Relaxed structures: I-4 ZnIn2Te4(100) on Pa-3 RuSe2(100)

1 cell of ZnIn2Te4(100) on 2 of RuSe2(100), with [010] along [010]; the film is strained by −3.2% and −3.8% in the plane and +3.6% along its normal. The learned potential PET-MAD placed the film on the substrate, for up to three pairs of terminations. DFT then relaxed up to 6 Å on each side of the interface, with the rest of the substrate held and the rest of the film rigid, and the same atoms of each slab alone.

The interface (16 In, 32 Ru, 64 Se, 32 Te and 8 Zn atoms), relaxed in r2SCAN+rVV10:
152
Lattice="5.9569 0 0 0 11.9137 0 0 0 64" pbc="T T F"
Se 5.226 0.703 7.326
Se 3.707 3.687 7.324
Se 5.226 6.66 7.326
Se 3.707 9.644 7.324
Ru 5.888 2.888 8.146
Ru 3.046 5.866 8.148
Ru 5.888 8.845 8.146
Ru 3.046 11.823 8.148
Se 2.259 2.216 8.656
Se 0.719 5.192 8.658
Se 2.259 8.173 8.656
Se 0.719 11.149 8.658
Se 5.238 2.257 10.292
Se 3.7 5.235 10.293
Se 5.238 8.213 10.292
Se 3.7 11.192 10.293
Ru 0.002 0.006 10.987
Ru 2.982 2.984 10.986
Ru 0.002 5.963 10.987
Ru 2.982 8.941 10.986
Se 2.253 0.734 11.704
Se 0.727 3.71 11.703
Se 2.253 6.691 11.704
Se 0.727 9.667 11.703
Se 5.243 0.714 13.257
Se 3.692 3.692 13.257
Se 5.243 6.671 13.257
Se 3.692 9.649 13.257
Ru 2.978 0 13.971
Ru 0 2.978 13.971
Ru 2.978 5.957 13.971
Ru 0 8.935 13.971
Se 2.264 2.265 14.685
Se 0.714 5.243 14.685
Se 2.264 8.221 14.685
Se 0.714 11.2 14.685
Se 5.243 2.265 16.236
Se 3.692 5.243 16.236
Se 5.243 8.221 16.236
Se 3.692 11.2 16.236
Ru 0 0 16.95
Ru 2.978 2.978 16.95
Ru 0 5.957 16.95
Ru 2.978 8.935 16.95
Se 2.264 0.714 17.664
Se 0.714 3.692 17.664
Se 2.264 6.671 17.664
Se 0.714 9.649 17.664
Se 5.243 0.714 19.214
Se 3.692 3.692 19.214
Se 5.243 6.671 19.214
Se 3.692 9.649 19.214
Ru 2.978 0 19.928
Ru 0 2.978 19.928
Ru 2.978 5.957 19.928
Ru 0 8.935 19.928
Se 2.264 2.265 20.642
Se 0.714 5.243 20.642
Se 2.264 8.221 20.642
Se 0.714 11.2 20.642
Se 5.243 2.265 22.193
Se 3.692 5.243 22.193
Se 5.243 8.221 22.193
Se 3.692 11.2 22.193
Ru 0 0 22.907
Ru 2.978 2.978 22.907
Ru 0 5.957 22.907
Ru 2.978 8.935 22.907
Se 2.264 0.714 23.62
Se 0.714 3.692 23.62
Se 2.264 6.671 23.62
Se 0.714 9.649 23.62
Se 5.24 0.717 25.163
Se 3.689 3.705 25.162
Se 5.243 6.674 25.184
Se 3.701 9.649 25.165
Ru 5.954 2.984 25.871
Ru 2.981 5.963 25.9
Ru 0.003 8.936 25.899
Ru 2.978 11.91 25.866
Se 2.258 2.267 26.548
Se 0.716 5.252 26.622
Se 2.258 8.213 26.605
Se 0.715 11.192 26.587
Se 5.252 2.259 28.111
Se 3.701 5.238 28.194
Se 5.235 8.197 28.214
Se 3.679 11.167 28.152
Ru 2.966 2.93 28.794
Ru 2.918 8.876 28.757
Ru 0.005 11.91 28.822
Ru 0.039 5.916 28.881
Se 2.252 0.685 29.5
Se 0.747 3.686 29.539
Se 2.261 6.695 29.592
Se 0.707 9.653 29.6
Te 5.315 0.705 31.246
Te 3.731 3.202 31.206
In 5.237 5.882 31.612
In 1.452 2.203 32.575
Zn 4.558 11.235 33.29
Te 3.014 6.699 33.756
Te 0.26 9.389 33.776
Te 5.922 4.047 33.989
Te 3.094 0.936 34.523
Zn 1.726 5.181 35.548
In 4.544 7.987 35.639
In 1.503 10.96 35.736
Te 3.252 3.544 37.018
Te 5.856 0.766 37.163
Te 0.408 6.723 37.337
Te 3.022 9.504 37.473
In 1.648 2.159 38.841
In 4.621 5.151 38.844
Zn 4.623 11.08 38.847
Te 0.273 9.501 40.206
Te 2.878 6.723 40.351
Te 3.387 0.766 40.525
Te 0.043 3.547 40.661
Zn 1.645 5.123 42.035
In 4.626 8.116 42.029
In 1.642 11.108 42.032
Te 3.252 3.544 43.394
Te 5.856 0.766 43.539
Te 0.408 6.723 43.713
Te 3.022 9.504 43.85
In 1.648 2.159 45.217
In 4.621 5.151 45.22
Zn 4.623 11.08 45.223
Te 0.273 9.501 46.582
Te 2.878 6.723 46.728
Te 3.387 0.766 46.901
Te 0.043 3.547 47.038
Zn 1.645 5.123 48.411
In 4.626 8.116 48.405
In 1.642 11.108 48.408
Te 3.252 3.544 49.77
Te 5.856 0.766 49.916
Te 0.408 6.723 50.089
Te 3.022 9.504 50.226
In 1.638 2.169 51.575
In 4.607 5.152 51.596
Zn 4.628 11.098 51.605
Te 0.112 9.37 52.985
Te 2.977 6.841 53.096
Te 3.395 0.823 53.296
Te 0.036 3.523 53.415
In 2.036 10.628 54.442
Zn 1.265 5.543 54.501
In 4.654 7.992 55.114
Te 0.247 6.367 56.635
Te 3.213 9.768 56.691

The strained slab of I-4 ZnIn2Te4(100) alone (16 In, 32 Te and 8 Zn atoms), relaxed in r2SCAN+rVV10:
56
Lattice="5.9569 0 0 0 11.9137 0 0 0 40.32" pbc="T T F"
Te 3.065 3.864 7.09
Te 0.077 0.419 7.151
In 1.631 2.066 8.632
In 4.258 4.691 9.342
Zn 4.991 11.549 9.289
Te 0.278 9.518 10.362
Te 2.887 6.801 10.493
Te 3.283 0.933 10.693
Te 0.23 3.447 10.786
Zn 1.645 5.172 12.19
In 4.643 8.156 12.205
In 1.668 11.141 12.186
Te 3.259 3.572 13.556
Te 5.863 0.795 13.702
Te 0.415 6.751 13.875
Te 3.029 9.532 14.012
In 1.655 2.187 15.379
In 4.628 5.179 15.382
Zn 4.63 11.108 15.385
Te 0.281 9.529 16.744
Te 2.885 6.752 16.89
Te 3.394 0.795 17.063
Te 0.051 3.575 17.2
Zn 1.652 5.152 18.573
In 4.633 8.144 18.567
In 1.649 11.136 18.57
Te 3.259 3.572 19.932
Te 5.863 0.795 20.078
Te 0.415 6.751 20.251
Te 3.029 9.532 20.388
In 1.655 2.187 21.755
In 4.628 5.179 21.758
Zn 4.63 11.108 21.762
Te 0.281 9.529 23.12
Te 2.885 6.752 23.266
Te 3.394 0.795 23.439
Te 0.051 3.575 23.576
Zn 1.652 5.152 24.95
In 4.633 8.144 24.944
In 1.649 11.136 24.947
Te 3.259 3.572 26.309
Te 5.863 0.795 26.454
Te 0.415 6.751 26.628
Te 3.029 9.532 26.764
In 1.645 2.198 28.114
In 4.614 5.18 28.134
Zn 4.635 11.126 28.143
Te 0.119 9.399 29.523
Te 2.985 6.87 29.634
Te 3.402 0.852 29.835
Te 0.043 3.552 29.953
Zn 1.272 5.572 31.039
In 2.043 10.656 30.981
In 4.661 8.021 31.652
Te 0.254 6.396 33.174
Te 3.22 9.797 33.229
